Relaxed surfaces of MgLiI3 (P-31m)

Miller indices refer to the conventional cell with roughly a = 7.3 Å, c = 7.2 Å. A slab's termination, or an adsorbate's site, needn't be the most stable one. Unless it was free, the lattice is the bulk crystal's, which may come from another functional.

A (0001) slab (12 I, 4 Li and 4 Mg atoms), relaxed in r2SCAN+rVV10:
20
Lattice="7.4041 0 0 -3.702 6.4121 0 0 0 24.8818" pbc="T T F"
Li 0 0 6.603
I 4.805 0 7.262
I 1.3 2.251 7.262
I -2.402 4.161 7.262
Mg 3.702 2.137 9.028
Mg 0 4.275 9.028
Li 0 0 9.834
I 2.602 0 10.64
I -1.301 2.253 10.64
I 2.401 4.159 10.64
I 4.803 0 14.242
I 1.301 2.253 14.242
I -2.401 4.159 14.242
Li 0 0 15.048
Mg 3.702 2.137 15.854
Mg 0 4.275 15.854
I 2.6 0 17.619
I -1.3 2.251 17.619
I 2.402 4.161 17.619
Li 0 0 18.279

A (10-12) slab (24 I, 8 Li and 8 Mg atoms), relaxed in r2SCAN+rVV10 with the first 16 atoms held:
40
Lattice="7.4041 0 0 0 14.6779 0 0 0 28.9023" pbc="T T F"
Mg 0 10.943 11.852
I 6.078 13.503 12.385
I 5.028 6.236 12.514
I 2.376 11.915 13.269
I 1.326 4.648 13.398
Mg 0 7.208 13.931
Li 3.702 9.887 14.349
I 6.355 9.908 14.386
I 4.751 2.641 14.516
Li 0 2.662 14.553
Mg 3.702 5.341 14.971
I 2.376 7.9 15.504
I 1.326 0.634 15.633
I 6.078 6.313 16.388
I 5.028 13.724 16.517
Mg 3.702 1.606 17.05
I 1.681 1.59 7.242
Li 0.432 13.976 7.9
I 5.059 13.781 8.338
Mg 3.717 1.458 9.026
I 1.402 11.888 9.354
I 5.751 3.019 9.852
I 5.065 10.229 10.269
Li 7.075 0.853 10.801
Mg 3.727 12.74 10.877
Li 3.711 8.112 11.18
I 2.431 0.739 11.372
I 1.056 8.259 11.39
I 2.646 4.289 17.512
I 1.271 11.81 17.531
Li 7.395 4.437 17.722
Mg 7.38 14.486 18.025
Li 4.031 11.696 18.102
I 6.041 2.32 18.633
I 5.355 9.529 19.05
I 2.3 0.66 19.549
Mg 7.389 11.09 19.877
I 6.047 13.445 20.564
Li 3.27 13.251 21.002
I 2.021 10.959 21.661

A (0001) slab (18 I, 6 Li and 6 Mg atoms), relaxed in r2SCAN+rVV10 with the first 10 atoms held:
30
Lattice="7.4041 0 0 -3.702 6.4121 0 0 0 32.0218" pbc="T T F"
Li 0 0 14.342
I 4.751 0 14.3
I 1.326 2.297 14.3
I -2.376 4.115 14.3
Mg 3.702 2.137 16.011
Mg 0 4.275 16.011
Li 0 0 17.679
I 2.653 0 17.722
I -1.326 2.297 17.722
I 2.376 4.115 17.722
Li 0 0 6.603
I 4.805 0 7.262
I 1.3 2.251 7.262
I -2.402 4.161 7.262
Mg 3.702 2.137 9.028
Mg 0 4.275 9.028
Li 0 0 9.834
I 2.602 0 10.64
I -1.301 2.253 10.64
I 2.401 4.159 10.64
I 4.803 0 21.382
I 1.301 2.253 21.382
I -2.401 4.159 21.382
Li 0 0 22.188
Mg 3.702 2.137 22.994
Mg 0 4.275 22.994
I 2.6 0 24.759
I -1.3 2.251 24.759
I 2.402 4.161 24.759
Li 0 0 25.419
